Relaxed surfaces of ScGaAl2 (P4/mmm)

Miller indices refer to the conventional cell with roughly a = 4.1 Å, c = 4.1 Å. A slab's termination, or an adsorbate's site, needn't be the most stable one. Unless it was free, the lattice is the bulk crystal's, which may come from another functional.

A (111) slab (14 Al, 7 Ga and 7 Sc atoms), relaxed in r2SCAN:
28
Lattice="5.7492 0 0 2.8746 4.9846 0 0 0 28.9905" pbc="T T F"
Al 1.461 2.441 7.259
Al 4.289 2.441 7.259
Ga 5.749 4.978 7.296
Sc 2.875 4.952 7.48
Al 1.469 0.839 9.734
Al 4.28 0.839 9.734
Ga 2.875 3.287 9.738
Sc 5.749 3.312 9.816
Sc 2.875 1.663 12.136
Ga 5.749 1.666 12.137
Al 4.306 4.161 12.136
Al 7.193 4.161 12.136
Ga 2.875 0.011 14.495
Sc 5.749 0.011 14.495
Al 4.312 2.504 14.495
Al 7.186 2.504 14.495
Al 1.431 0.846 16.854
Al 4.318 0.846 16.854
Ga 2.875 3.341 16.853
Sc 5.749 3.344 16.855
Sc 2.875 1.695 19.175
Ga 5.749 1.72 19.252
Al 4.343 4.168 19.256
Al 7.155 4.168 19.256
Sc 5.749 0.055 21.511
Ga 2.875 0.029 21.695
Al 4.335 2.566 21.732
Al 7.163 2.566 21.732

A (001) slab (8 Al, 4 Ga and 4 Sc atoms), relaxed in r2SCAN with the first 8 atoms held:
16
Lattice="4.0653 0 0 0 4.0653 0 0 0 29.1526" pbc="T T F"
Sc 0 0 11.522
Ga 2.033 2.033 11.522
Al 2.033 0 13.558
Al 0 2.033 13.558
Sc 0 0 15.594
Ga 2.033 2.033 15.594
Al 2.033 0 17.63
Al 0 2.033 17.63
Sc 0 0 7.401
Ga 2.033 2.033 7.512
Al 2.033 0 9.438
Al 0 2.033 9.438
Sc 0 0 19.666
Ga 2.033 2.033 19.695
Al 2.033 0 21.788
Al 0 2.033 21.788

A (101) slab (20 Al, 10 Ga and 10 Sc atoms), relaxed in r2SCAN:
40
Lattice="5.7541 0 0 0 8.1306 0 0 0 29.2851" pbc="T T F"
Al 1.314 6.098 7.588
Ga 4.268 6.098 7.638
Al 5.694 4.07 8.664
Al 5.694 8.126 8.664
Sc 2.819 4.093 8.933
Sc 2.819 8.103 8.933
Al 4.365 2.033 10.118
Ga 1.411 2.033 10.182
Ga 1.345 6.098 10.32
Al 4.35 6.098 10.333
Sc 0 0.042 11.731
Sc 0 4.023 11.731
Al 2.878 0.029 11.759
Al 2.878 4.036 11.759
Al 1.437 2.033 13.205
Ga 4.337 2.033 13.209
Al 1.436 6.098 13.19
Ga 4.338 6.098 13.209
Al 0.015 0 14.643
Sc 2.892 0 14.643
Al 0.015 4.065 14.643
Sc 2.892 4.065 14.643
Ga 1.445 2.033 16.076
Al 4.347 2.033 16.095
Ga 1.447 6.098 16.076
Al 4.346 6.098 16.081
Al 2.905 4.095 17.526
Al 2.905 8.101 17.526
Sc 0.03 4.107 17.554
Sc 0.03 8.088 17.554
Al 1.433 2.033 18.952
Ga 4.438 2.033 18.965
Ga 4.372 6.098 19.103
Al 1.419 6.098 19.167
Sc 2.964 0.028 20.352
Sc 2.964 4.038 20.352
Al 0.089 0.005 20.621
Al 0.089 4.06 20.621
Ga 1.515 2.033 21.647
Al 4.469 2.033 21.697

A (112) slab (28 Al, 14 Ga and 14 Sc atoms), relaxed in r2SCAN:
56
Lattice="5.7492 0 0 0 14.0906 0 0 0 26.5306" pbc="T T F"
Al 1.368 0.01 7.581
Al 4.381 0.01 7.581
Ga 2.875 2.337 8.09
Sc 0 2.342 8.336
Sc 0 9.275 8.272
Ga 2.875 9.544 8.291
Al 1.468 4.706 8.909
Al 4.281 4.706 8.909
Al 1.415 11.706 8.957
Al 4.334 11.706 8.957
Ga 0 6.984 9.815
Sc 2.875 7.079 9.807
Ga 0 0.006 10.026
Sc 2.875 14.034 10.014
Al 1.477 2.365 10.74
Al 4.272 2.365 10.74
Al 1.443 9.399 10.733
Al 4.306 9.399 10.733
Ga 2.875 4.717 11.52
Sc 0 4.682 11.577
Sc 0 11.745 11.646
Ga 2.875 11.709 11.566
Al 1.431 7.063 12.358
Al 4.318 7.063 12.358
Al 1.451 14.082 12.488
Al 4.298 14.082 12.488
Ga 0 2.362 13.265
Sc 2.875 2.362 13.265
Ga 0 9.407 13.265
Sc 2.875 9.407 13.265
Al 1.451 4.732 14.043
Al 4.298 4.732 14.043
Al 1.431 11.751 14.173
Al 4.318 11.751 14.173
Sc 0 7.069 14.884
Sc 0 0.042 14.953
Ga 2.875 0.007 15.011
Ga 2.875 7.105 14.965
Al 1.477 2.358 15.79
Al 4.272 2.358 15.79
Al 1.443 9.415 15.797
Al 4.306 9.415 15.797
Ga 0 4.717 16.504
Sc 2.875 4.78 16.517
Sc 2.875 11.735 16.723
Ga 0 11.83 16.716
Al 1.468 0.018 17.622
Al 4.281 0.018 17.622
Al 1.415 7.108 17.573
Al 4.334 7.108 17.573
Sc 0 2.381 18.195
Ga 2.875 9.27 18.239
Sc 0 9.539 18.258
Ga 2.875 2.386 18.441
Al 1.368 4.714 18.95
Al 4.381 4.714 18.95
